Relaxed structures from a DFT study of these cases:
- methoxo(methyl)bis(methylcyclopentadienyl)hafnium adsorbed on a full inhibitor layer of 3-hexyne (bound by hexyne → C6H9* + ½ H2; 3.2 per nm²) on bare Ru(0001)
- the reaction Hf(MeCp)2Me(OMe) → C14H19HfO* + H* (by C-H scission; Hf(MeCp)2Me(OMe) = methoxo(methyl)bis(methylcyclopentadienyl)hafnium) at a full inhibitor layer of 3-hexyne (bound by hexyne → C6H9* + ½ H2; 3.2 per nm²) on bare Ru(0001)
- the reaction Hf(MeCp)2Me(OMe) → Hf(MeCp)2(OMe)* + Me* (Hf(MeCp)2Me(OMe) = methoxo(methyl)bis(methylcyclopentadienyl)hafnium) at a full inhibitor layer of 3-hexyne (bound by hexyne → C6H9* + ½ H2; 3.2 per nm²) on bare Ru(0001)
- methoxo(methyl)bis(methylcyclopentadienyl)hafnium adsorbed on a full inhibitor layer of 3-hexyne (bound by hexyne → C6H9* + ½ H2; 3.2 per nm²), less one molecule per cell, on bare Ru(0001)
- the reaction Hf(MeCp)2Me(OMe) → C14H19HfO* + H* (by C-H scission; Hf(MeCp)2Me(OMe) = methoxo(methyl)bis(methylcyclopentadienyl)hafnium) at a full inhibitor layer of 3-hexyne (bound by hexyne → C6H9* + ½ H2; 3.2 per nm²), less one molecule per cell, on bare Ru(0001)
- the reaction Hf(MeCp)2Me(OMe) → Hf(MeCp)2(OMe)* + Me* (Hf(MeCp)2Me(OMe) = methoxo(methyl)bis(methylcyclopentadienyl)hafnium) at a full inhibitor layer of 3-hexyne (bound by hexyne → C6H9* + ½ H2; 3.2 per nm²), less one molecule per cell, on bare Ru(0001)

They can include metastable forms and reference structures, such as a clean host or a free molecule. Learned potentials proposed many of the starting structures, and made any amorphous part.

A slab (C30H45Ru100), relaxed in r2SCAN+rVV10 with the first 50 atoms held:
175
Lattice="13.485 0 0 -6.7425 11.6784 0 0 0 25" pbc="T T F"
Ru 0 1.557 6
Ru 2.697 1.557 6
Ru 5.394 1.557 6
Ru 8.091 1.557 6
Ru 10.788 1.557 6
Ru -1.349 3.893 6
Ru 1.348 3.893 6
Ru 4.045 3.893 6
Ru 6.742 3.893 6
Ru 9.439 3.893 6
Ru -2.697 6.229 6
Ru 0 6.229 6
Ru 2.697 6.229 6
Ru 5.394 6.229 6
Ru 8.091 6.229 6
Ru -4.046 8.564 6
Ru -1.349 8.564 6
Ru 1.348 8.564 6
Ru 4.045 8.564 6
Ru 6.742 8.564 6
Ru -5.394 10.9 6
Ru -2.697 10.9 6
Ru 0 10.9 6
Ru 2.697 10.9 6
Ru 5.394 10.9 6
Ru 1.348 0.779 8.126
Ru 4.045 0.779 8.126
Ru 6.742 0.779 8.126
Ru 9.439 0.779 8.126
Ru 12.136 0.779 8.126
Ru 0 3.114 8.126
Ru 2.697 3.114 8.126
Ru 5.394 3.114 8.126
Ru 8.091 3.114 8.126
Ru 10.788 3.114 8.126
Ru -1.349 5.45 8.126
Ru 1.348 5.45 8.126
Ru 4.045 5.45 8.126
Ru 6.742 5.45 8.126
Ru 9.439 5.45 8.126
Ru -2.697 7.786 8.126
Ru 0 7.786 8.126
Ru 2.697 7.786 8.126
Ru 5.394 7.786 8.126
Ru 8.091 7.786 8.126
Ru -4.046 10.121 8.126
Ru -1.349 10.121 8.126
Ru 1.348 10.121 8.126
Ru 4.045 10.121 8.126
Ru 6.742 10.121 8.126
Ru -0.011 1.552 10.239
Ru 10.791 1.56 10.233
Ru -1.353 3.888 10.237
Ru 1.341 3.902 10.202
Ru 4.044 3.878 10.225
Ru 9.438 3.905 10.233
Ru 0.001 6.24 10.246
Ru 2.701 6.21 10.236
Ru -4.045 8.558 10.213
Ru -1.34 8.57 10.233
Ru 1.357 8.569 10.238
Ru 4.039 8.56 10.235
Ru -2.702 10.897 10.246
Ru 0.011 10.907 10.235
Ru 2.698 10.918 10.249
Ru 5.397 10.893 10.241
Ru 2.701 1.569 10.253
Ru 5.407 1.573 10.253
Ru 8.092 1.56 10.251
Ru 6.73 3.878 10.254
Ru -2.694 6.243 10.261
Ru 5.385 6.209 10.269
Ru 8.097 6.235 10.266
Ru 6.742 8.572 10.254
Ru -5.388 10.882 10.253
Ru 4.006 0.749 12.279
Ru 1.366 0.756 12.274
Ru 2.691 3.075 12.322
Ru 8.072 3.132 12.333
Ru 10.743 3.197 12.342
Ru 1.323 5.444 12.268
Ru -1.31 5.466 12.285
Ru 6.749 5.483 12.298
Ru 2.663 7.724 12.347
Ru -2.624 7.759 12.345
Ru -0.002 7.778 12.348
Ru 5.436 7.776 12.287
Ru -1.344 10.124 12.262
Ru 1.31 10.14 12.35
Ru 6.724 10.152 12.289
Ru 6.782 0.73 12.388
Ru 12.143 0.729 12.384
Ru 9.474 0.823 12.352
Ru 0.031 3.142 12.366
Ru 4.038 5.508 12.386
Ru 9.475 5.511 12.359
Ru 8.004 7.751 12.385
Ru -4.031 10.141 12.367
Ru 4.062 10.111 12.394
Ru 5.41 3.112 12.718
C -1.298 2.281 13.794
C -4.103 8.499 13.787
C 2.661 9.19 13.808
C 10.89 1.743 13.875
C -3.945 7.096 13.92
C 1.349 8.653 13.902
C 4.217 4.191 14.037
C 6.469 1.985 14.082
C 3.568 2.967 14.114
C 7.127 3.202 14.137
C -0.277 2.972 14.512
C -4.075 9.754 14.502
C 3.719 9.81 14.541
H 5.321 0.27 14.573
C 6.31 0.72 14.642
C 4.274 5.486 14.587
H 7.281 9.934 14.704
H -1.441 4.749 14.849
H 5.259 5.906 14.78
H 5.091 8.149 14.821
H 0.502 2.339 14.933
H -1.327 8.068 14.888
H 2.777 1.23 15.035
H -3.136 9.973 15.012
H 3.436 10.744 15.016
H 9.43 0.822 15.128
H 7.253 5.105 15.091
H -0.895 9.753 15.116
C 10.273 1.502 15.232
H 9.628 5.37 15.182
C -5.296 10.251 15.233
C 3.362 2.107 15.331
C -0.63 4.188 15.33
H 2.241 5.483 15.255
C 9.713 6.453 15.281
C 0.773 8.381 15.288
H -5.319 11.343 15.29
C 7.319 4.046 15.362
H 0.22 4.867 15.433
H 3.056 7.036 15.426
C 4.697 9.015 15.367
C 3.189 5.962 15.51
H 0.898 7.317 15.503
C -0.693 8.74 15.471
H 1.054 11.07 15.518
H 9.84 2.454 15.562
H -2.738 6.636 15.597
H 4.329 1.723 15.671
H 8.361 3.908 15.673
H 5.544 9.635 15.655
C 7.143 0.221 15.797
H 11.862 0.169 15.863
H 7.736 7.059 15.957
H 1.385 8.921 16.023
H 7.764 1.018 16.204
H 1.79 3.34 16.22
C 11.257 0.978 16.276
H -0.966 3.918 16.342
H 5.364 3.897 16.287
C 8.755 6.98 16.346
H 4.233 8.646 16.291
H -5.361 9.86 16.258
C 2.692 2.808 16.515
C 6.409 3.741 16.547
H -0.979 8.678 16.526
H 11.942 1.762 16.602
H 3.423 5.733 16.557
H -0.252 11.543 16.6
H -4.428 7.973 16.679
H 6.522 2.709 16.883
H 3.364 3.529 16.98
H 10.726 0.603 17.154
H 8.743 6.32 17.216
H 2.42 2.069 17.272
H 6.651 4.397 17.387

A slab (C44H65HfORu100, net moment 1 μB), relaxed in r2SCAN+rVV10 with the first 50 atoms held:
211
Lattice="13.485 0 0 -6.7425 11.6784 0 0 0 32.5" pbc="T T F"
Ru 0 1.557 6
Ru 2.697 1.557 6
Ru 5.394 1.557 6
Ru 8.091 1.557 6
Ru 10.788 1.557 6
Ru -1.349 3.893 6
Ru 1.348 3.893 6
Ru 4.045 3.893 6
Ru 6.742 3.893 6
Ru 9.439 3.893 6
Ru -2.697 6.229 6
Ru 0 6.229 6
Ru 2.697 6.229 6
Ru 5.394 6.229 6
Ru 8.091 6.229 6
Ru -4.046 8.564 6
Ru -1.349 8.564 6
Ru 1.348 8.564 6
Ru 4.045 8.564 6
Ru 6.742 8.564 6
Ru -5.394 10.9 6
Ru -2.697 10.9 6
Ru 0 10.9 6
Ru 2.697 10.9 6
Ru 5.394 10.9 6
Ru 1.348 0.779 8.126
Ru 4.045 0.779 8.126
Ru 6.742 0.779 8.126
Ru 9.439 0.779 8.126
Ru 12.136 0.779 8.126
Ru 0 3.114 8.126
Ru 2.697 3.114 8.126
Ru 5.394 3.114 8.126
Ru 8.091 3.114 8.126
Ru 10.788 3.114 8.126
Ru -1.349 5.45 8.126
Ru 1.348 5.45 8.126
Ru 4.045 5.45 8.126
Ru 6.742 5.45 8.126
Ru 9.439 5.45 8.126
Ru -2.697 7.786 8.126
Ru 0 7.786 8.126
Ru 2.697 7.786 8.126
Ru 5.394 7.786 8.126
Ru 8.091 7.786 8.126
Ru -4.046 10.121 8.126
Ru -1.349 10.121 8.126
Ru 1.348 10.121 8.126
Ru 4.045 10.121 8.126
Ru 6.742 10.121 8.126
Ru -0.011 1.551 10.241
Ru 8.094 1.56 10.25
Ru 10.791 1.56 10.232
Ru -1.354 3.887 10.236
Ru 1.343 3.9 10.2
Ru 4.045 3.877 10.225
Ru 9.44 3.904 10.234
Ru -0.001 6.239 10.248
Ru 2.703 6.211 10.232
Ru -4.044 8.56 10.213
Ru -1.338 8.573 10.229
Ru 1.357 8.571 10.23
Ru 4.039 8.56 10.237
Ru -2.701 10.899 10.246
Ru 0.01 10.908 10.233
Ru 2.701 10.921 10.246
Ru 5.399 10.893 10.237
Ru 2.703 1.569 10.254
Ru 5.407 1.574 10.254
Ru 6.73 3.878 10.255
Ru -2.697 6.241 10.25
Ru 5.386 6.209 10.268
Ru 8.094 6.235 10.263
Ru 6.741 8.573 10.253
Ru -5.388 10.882 10.253
Ru 1.366 0.757 12.274
Ru 4.006 0.75 12.281
Ru 9.471 0.821 12.349
Ru 2.692 3.079 12.326
Ru 8.072 3.131 12.331
Ru 10.747 3.208 12.345
Ru 1.339 5.429 12.283
Ru -1.335 5.451 12.303
Ru 6.748 5.485 12.299
Ru 2.678 7.735 12.339
Ru -2.643 7.769 12.331
Ru 5.439 7.775 12.287
Ru -1.342 10.12 12.26
Ru 1.314 10.149 12.337
Ru 6.725 10.152 12.288
Ru 6.779 0.733 12.387
Ru 12.14 0.73 12.383
Ru 0.031 3.132 12.367
Ru 4.035 5.51 12.386
Ru 9.477 5.513 12.353
Ru 0.004 7.801 12.374
Ru 8.005 7.753 12.386
Ru -4.03 10.145 12.366
Ru 4.068 10.115 12.397
Ru 5.412 3.116 12.719
H -0.014 6.233 13.364
C -1.27 2.233 13.809
C -4.11 8.511 13.789
C 2.689 9.192 13.805
C 10.889 1.768 13.874
C -3.947 7.109 13.915
C 1.364 8.694 13.895
C 4.214 4.19 14.04
C 6.476 1.99 14.081
C 3.573 2.963 14.119
C 7.13 3.208 14.134
C -0.25 2.917 14.528
C -4.079 9.766 14.502
C 3.734 9.815 14.55
H 5.314 0.283 14.574
C 6.308 0.724 14.638
C 4.266 5.485 14.592
H 7.278 9.96 14.702
H 5.249 5.91 14.784
H 5.105 8.155 14.838
H 0.554 2.288 14.905
H -1.326 8.08 14.949
H 2.808 1.214 15.048
H -1.45 4.646 14.966
H -0.885 9.776 15.042
H -3.139 9.988 15.01
H 3.436 10.742 15.029
H 9.403 0.841 15.092
H 7.246 5.118 15.075
C 10.25 1.513 15.219
H 9.638 5.378 15.171
C -5.298 10.267 15.234
C 3.383 2.1 15.338
H 2.233 5.479 15.267
C 9.718 6.461 15.273
C 0.788 8.419 15.275
H -5.311 11.358 15.301
C -0.61 4.094 15.4
C 7.325 4.061 15.351
H 3.048 7.034 15.438
C 4.707 9.022 15.381
H 0.223 4.795 15.499
C 3.182 5.959 15.518
H 0.908 7.351 15.478
C -0.674 8.789 15.463
H 1.073 11.082 15.487
H 9.817 2.463 15.555
H -2.73 6.646 15.579
H 4.357 1.725 15.671
H 8.371 3.935 15.654
H 5.553 9.64 15.678
C 7.141 0.209 15.786
H 11.826 0.167 15.858
H 7.738 7.04 15.958
H 1.402 8.949 16.017
H 7.742 1.008 16.221
C 11.213 0.969 16.273
H 1.8 3.302 16.253
H 5.381 3.904 16.299
C 8.76 6.979 16.343
H 4.232 8.653 16.301
H -5.359 9.872 16.257
H -0.9 3.775 16.411
C 2.717 2.787 16.532
C 6.43 3.749 16.544
H -0.92 8.816 16.525
H 11.89 1.745 16.628
H 3.421 5.729 16.565
H -0.25 11.485 16.571
H -4.439 7.979 16.67
H 6.551 2.714 16.865
H 3.383 3.519 16.99
H 10.664 0.577 17.134
H 8.765 6.321 17.216
H 2.472 2.036 17.289
H -2.836 9.647 17.267
H 6.682 4.396 17.388
H -2.224 7.256 17.669
H 0.597 7.165 17.756
H -2.523 11.308 17.765
H 1.839 10.832 17.874
C -2.813 10.315 18.132
H 0.451 5.589 18.533
C 1.572 9.961 18.463
H -3.847 10.404 18.488
H 5.577 1.419 18.574
C 0.457 6.668 18.716
C -2.048 7.322 18.732
H 2.303 9.196 18.707
O 0.295 9.731 18.719
H 7.237 0.954 18.964
H 1.322 6.893 19.342
C 6.288 1.283 19.39
C -0.814 7.091 19.372
H -4.056 7.882 19.524
C -3.019 7.652 19.715
Hf -1.388 9.572 19.719
H 6.452 2.263 19.846
H 3.573 0.498 20.177
C 5.774 0.306 20.394
C 4.412 0.036 20.673
C -1.01 7.332 20.756
C -2.382 7.638 20.969
H 0.883 11.099 21.246
C -0.196 11.16 21.248
H -0.252 7.24 21.52
C -2.401 10.735 21.689
H -2.843 7.844 21.922
C -1.073 10.388 22.044
H -3.305 10.329 22.116
H -0.782 9.664 22.79

A slab (C30H45Ru100), relaxed in r2SCAN+rVV10 with the first 50 atoms held:
175
Lattice="13.485 0 0 -6.7425 11.6784 0 0 0 25" pbc="T T F"
Ru 0 1.557 6
Ru 2.697 1.557 6
Ru 5.394 1.557 6
Ru 8.091 1.557 6
Ru 10.788 1.557 6
Ru -1.349 3.893 6
Ru 1.348 3.893 6
Ru 4.045 3.893 6
Ru 6.742 3.893 6
Ru 9.439 3.893 6
Ru -2.697 6.229 6
Ru 0 6.229 6
Ru 2.697 6.229 6
Ru 5.394 6.229 6
Ru 8.091 6.229 6
Ru -4.046 8.564 6
Ru -1.349 8.564 6
Ru 1.348 8.564 6
Ru 4.045 8.564 6
Ru 6.742 8.564 6
Ru -5.394 10.9 6
Ru -2.697 10.9 6
Ru 0 10.9 6
Ru 2.697 10.9 6
Ru 5.394 10.9 6
Ru 1.348 0.779 8.126
Ru 4.045 0.779 8.126
Ru 6.742 0.779 8.126
Ru 9.439 0.779 8.126
Ru 12.136 0.779 8.126
Ru 0 3.114 8.126
Ru 2.697 3.114 8.126
Ru 5.394 3.114 8.126
Ru 8.091 3.114 8.126
Ru 10.788 3.114 8.126
Ru -1.349 5.45 8.126
Ru 1.348 5.45 8.126
Ru 4.045 5.45 8.126
Ru 6.742 5.45 8.126
Ru 9.439 5.45 8.126
Ru -2.697 7.786 8.126
Ru 0 7.786 8.126
Ru 2.697 7.786 8.126
Ru 5.394 7.786 8.126
Ru 8.091 7.786 8.126
Ru -4.046 10.121 8.126
Ru -1.349 10.121 8.126
Ru 1.348 10.121 8.126
Ru 4.045 10.121 8.126
Ru 6.742 10.121 8.126
Ru -0.011 1.549 10.241
Ru 2.699 1.567 10.248
Ru 8.09 1.553 10.244
Ru 10.79 1.561 10.233
Ru -1.352 3.889 10.232
Ru 1.336 3.901 10.197
Ru 4.047 3.881 10.223
Ru 6.728 3.88 10.248
Ru 9.439 3.91 10.229
Ru 0.002 6.24 10.246
Ru 2.705 6.206 10.241
Ru -4.045 8.56 10.212
Ru -1.337 8.572 10.233
Ru 1.358 8.567 10.238
Ru 4.04 8.558 10.236
Ru -2.699 10.895 10.25
Ru 0.011 10.906 10.241
Ru 2.697 10.917 10.246
Ru 5.409 1.572 10.258
Ru -2.693 6.241 10.263
Ru 5.383 6.207 10.277
Ru 8.098 6.237 10.268
Ru 6.741 8.573 10.256
Ru -5.39 10.881 10.252
Ru 5.396 10.902 10.255
Ru 4.006 0.748 12.28
Ru 1.359 0.755 12.27
Ru 9.474 0.818 12.34
Ru 2.7 3.079 12.299
Ru 8.079 3.124 12.305
Ru 10.747 3.183 12.341
Ru 1.335 5.435 12.262
Ru -1.31 5.47 12.283
Ru 6.749 5.48 12.3
Ru 2.669 7.716 12.348
Ru -2.623 7.76 12.339
Ru 0.004 7.78 12.344
Ru 5.436 7.776 12.291
Ru -1.34 10.124 12.268
Ru 6.725 10.149 12.293
Ru 6.781 0.725 12.402
Ru 12.127 0.752 12.396
Ru 0.03 3.129 12.362
Ru 4.039 5.489 12.414
Ru 9.476 5.519 12.36
Ru 8.006 7.751 12.388
Ru -4.029 10.144 12.363
Ru 1.319 10.136 12.355
Ru 4.069 10.101 12.391
Ru 5.426 3.096 12.72
C -1.347 2.398 13.83
C -4.1 8.517 13.781
C 2.681 9.181 13.808
C 10.89 1.764 13.922
C -3.929 7.114 13.927
C 1.371 8.644 13.903
C 6.508 2.007 14.107
C 3.589 2.885 14.075
C 7.163 3.224 14.114
C 4.228 4.114 14.06
C -0.293 3.098 14.502
C -4.058 9.771 14.498
C 3.761 9.767 14.534
H 5.346 0.323 14.642
C 4.276 5.391 14.641
C 6.348 0.744 14.671
H -1.366 4.962 14.705
H 7.302 9.961 14.71
H 5.256 5.831 14.806
H 5.117 8.088 14.791
H 3.422 0.907 14.858
H 7.396 5.172 14.932
H -1.292 8.058 14.858
H 9.107 1.759 15.048
H 0.416 2.459 15.025
H -3.115 9.975 15.009
H 3.508 10.707 15.011
H 0.357 5.078 15.063
H -0.872 9.744 15.097
C 10.167 1.598 15.239
C 3.23 1.939 15.186
C -0.518 4.434 15.168
H 9.744 5.433 15.236
C -5.272 10.284 15.23
H 2.137 1.981 15.25
C 7.471 4.13 15.266
C -3.714 6.519 15.304
C 0.798 8.383 15.291
H -5.29 11.375 15.272
H 2.297 5.25 15.447
C 4.72 8.945 15.353
H 1.23 11.187 15.43
H 8.538 3.986 15.461
H 0.934 7.323 15.522
C -0.672 8.731 15.455
H 10.256 0.567 15.585
C 3.221 5.801 15.627
H -2.689 6.765 15.604
H 3.006 6.865 15.557
H 5.565 9.553 15.674
C 7.214 0.207 15.789
H 7.773 7.017 16.012
H 1.4 8.943 16.018
H 10.589 3.561 16.074
H -0.74 4.336 16.239
H 7.728 1.011 16.315
H 4.237 8.55 16.257
H -5.332 9.908 16.261
C 10.628 2.512 16.369
H 5.648 4.127 16.444
C 8.805 7.022 16.372
H -0.976 8.664 16.504
H -0.147 11.356 16.516
H 4.886 1.976 16.588
C 3.814 2.16 16.573
C 6.711 3.939 16.57
H 11.652 2.287 16.67
H 3.546 5.596 16.656
H -4.438 8.045 16.659
H 3.635 3.178 16.922
H 6.833 2.925 16.956
H 9.98 2.376 17.24
H 3.341 1.474 17.28
H 7.093 4.63 17.324
H 8.863 6.399 17.267

A slab (C44H65HfORu100), relaxed in r2SCAN+rVV10 with the first 50 atoms held:
211
Lattice="13.485 0 0 -6.7425 11.6784 0 0 0 32.5" pbc="T T F"
Ru 0 1.557 6
Ru 2.697 1.557 6
Ru 5.394 1.557 6
Ru 8.091 1.557 6
Ru 10.788 1.557 6
Ru -1.349 3.893 6
Ru 1.348 3.893 6
Ru 4.045 3.893 6
Ru 6.742 3.893 6
Ru 9.439 3.893 6
Ru -2.697 6.229 6
Ru 0 6.229 6
Ru 2.697 6.229 6
Ru 5.394 6.229 6
Ru 8.091 6.229 6
Ru -4.046 8.564 6
Ru -1.349 8.564 6
Ru 1.348 8.564 6
Ru 4.045 8.564 6
Ru 6.742 8.564 6
Ru -5.394 10.9 6
Ru -2.697 10.9 6
Ru 0 10.9 6
Ru 2.697 10.9 6
Ru 5.394 10.9 6
Ru 1.348 0.779 8.126
Ru 4.045 0.779 8.126
Ru 6.742 0.779 8.126
Ru 9.439 0.779 8.126
Ru 12.136 0.779 8.126
Ru 0 3.114 8.126
Ru 2.697 3.114 8.126
Ru 5.394 3.114 8.126
Ru 8.091 3.114 8.126
Ru 10.788 3.114 8.126
Ru -1.349 5.45 8.126
Ru 1.348 5.45 8.126
Ru 4.045 5.45 8.126
Ru 6.742 5.45 8.126
Ru 9.439 5.45 8.126
Ru -2.697 7.786 8.126
Ru 0 7.786 8.126
Ru 2.697 7.786 8.126
Ru 5.394 7.786 8.126
Ru 8.091 7.786 8.126
Ru -4.046 10.121 8.126
Ru -1.349 10.121 8.126
Ru 1.348 10.121 8.126
Ru 4.045 10.121 8.126
Ru 6.742 10.121 8.126
Ru 8.096 1.549 10.247
Ru -0.025 1.557 10.248
Ru 10.776 1.563 10.211
Ru -1.35 3.886 10.231
Ru 1.34 3.896 10.198
Ru 4.047 3.881 10.226
Ru 9.43 3.916 10.211
Ru 0.006 6.241 10.242
Ru 2.709 6.204 10.24
Ru -4.046 8.563 10.215
Ru -1.33 8.57 10.232
Ru 1.362 8.565 10.235
Ru 4.048 8.556 10.237
Ru -5.382 10.874 10.238
Ru 0.014 10.903 10.24
Ru 2.707 1.567 10.258
Ru 5.412 1.571 10.26
Ru 6.729 3.877 10.251
Ru -2.689 6.232 10.251
Ru 5.384 6.206 10.279
Ru 8.104 6.248 10.28
Ru 6.743 8.561 10.255
Ru -2.705 10.893 10.255
Ru 2.699 10.924 10.254
Ru 5.384 10.917 10.26
Ru 4.027 0.747 12.28
Ru 1.364 0.753 12.274
Ru 2.705 3.085 12.305
Ru 8.089 3.12 12.305
Ru 10.736 3.19 12.33
Ru 1.344 5.433 12.258
Ru -1.301 5.469 12.278
Ru 6.753 5.479 12.3
Ru -2.584 7.747 12.332
Ru 2.688 7.709 12.34
Ru 0.017 7.781 12.345
Ru 5.445 7.762 12.295
Ru -1.331 10.128 12.259
Ru 6.726 10.127 12.289
Ru 6.781 0.718 12.401
Ru 9.496 0.819 12.352
Ru 0.038 3.151 12.362
Ru 4.048 5.487 12.424
Ru 9.473 5.511 12.353
Ru 8.04 7.747 12.399
Ru -4.013 10.133 12.376
Ru 1.327 10.133 12.357
Ru 4.05 10.086 12.394
Ru 12.178 0.715 12.481
Ru 5.433 3.092 12.724
C -1.445 2.554 13.798
C -3.905 8.497 13.781
C 2.686 9.185 13.804
C 10.877 1.759 13.912
C -3.934 7.086 13.921
C 1.395 8.599 13.895
C 6.667 11.618 14.028
C 6.504 1.983 14.103
C 3.586 2.902 14.085
C 7.178 3.189 14.117
C 4.252 4.117 14.066
H 0.925 0.43 14.233
H 6.862 10.508 14.188
C -0.35 3.167 14.491
C -3.722 9.728 14.511
C 3.771 9.759 14.536
H 5.315 0.315 14.644
H -1.258 5.128 14.63
C 6.324 0.72 14.664
C 4.322 5.386 14.657
H -2.675 9.944 14.722
H 5.309 5.819 14.806
H 5.023 8.006 14.778
H 12.799 0.19 14.904
H 3.333 0.94 14.866
H -1.227 7.991 14.903
H 7.399 5.124 14.958
H 3.53 10.697 15.028
H 9.137 1.661 15.105
H 0.278 2.482 15.062
C -0.494 4.52 15.142
H 0.441 5.08 15.101
C 3.201 1.976 15.206
H 9.805 5.367 15.158
C 10.212 1.578 15.261
H 2.113 2.083 15.294
C 7.486 4.081 15.28
C -3.7 6.449 15.277
C 0.874 8.267 15.287
C 4.741 8.918 15.321
H -0.78 9.646 15.275
H 1.195 11.139 15.392
H 8.554 3.946 15.472
H 2.343 5.278 15.463
H 1.019 7.197 15.455
C -0.582 8.606 15.535
H 5.659 9.469 15.538
H 10.383 0.562 15.631
H -2.69 6.729 15.599
C 3.287 5.786 15.668
H 3.11 6.859 15.656
H 7.928 9.606 15.651
C -4.59 10.111 15.684
C 7.194 0.167 15.77
H -4.769 11.186 15.754
H 10.606 3.585 15.997
H 7.772 6.915 15.97
H 1.507 8.783 16.018
H -0.8 4.448 16.196
H 7.728 0.96 16.296
H 4.314 8.615 16.292
C 10.646 2.554 16.35
C 8.789 6.845 16.366
H 5.666 4.072 16.463
H -0.16 11.322 16.509
H 4.881 1.922 16.579
C 3.818 2.148 16.586
C 6.727 3.863 16.58
H -0.849 8.452 16.586
H -4.093 9.825 16.618
H 11.668 2.361 16.682
H 3.602 5.513 16.685
H -4.443 7.812 16.796
H 6.832 2.837 16.937
H 3.683 3.165 16.959
H 6.12 11.632 17.034
H 9.98 2.471 17.215
H 8.795 6.108 17.172
H 2.22 10.32 17.215
H 3.328 1.466 17.287
H 5.575 6.807 17.282
H 7.121 4.525 17.355
H 2.368 7.503 17.874
H 7.431 9.437 17.89
C 6.255 11.331 18.063
C 2.389 10.328 18.282
C 5.687 6.938 18.364
C 6.992 10.198 18.518
H 6.755 7.079 18.574
H 0.792 7.742 18.627
H 9.592 0.795 18.675
C 1.87 7.822 18.791
O 4.929 8.022 18.803
H 5.355 6.015 18.852
C 2.692 11.478 19.062
C 12.571 0.365 19.214
H 12 1.28 19.214
C 2.245 9.217 19.165
Hf 4.627 9.892 19.164
H 2.147 7.12 19.579
C 6.989 10.185 19.928
H 7.803 8.233 20.293
C 2.8 11.08 20.407
C 6.242 11.318 20.362
C 2.539 9.684 20.472
C 7.654 9.181 20.811
H -4.849 9.543 21.126
H 9.795 0.038 21.243
H 2.525 9.081 21.369
H 6.082 11.604 21.391
H 7.069 8.99 21.712
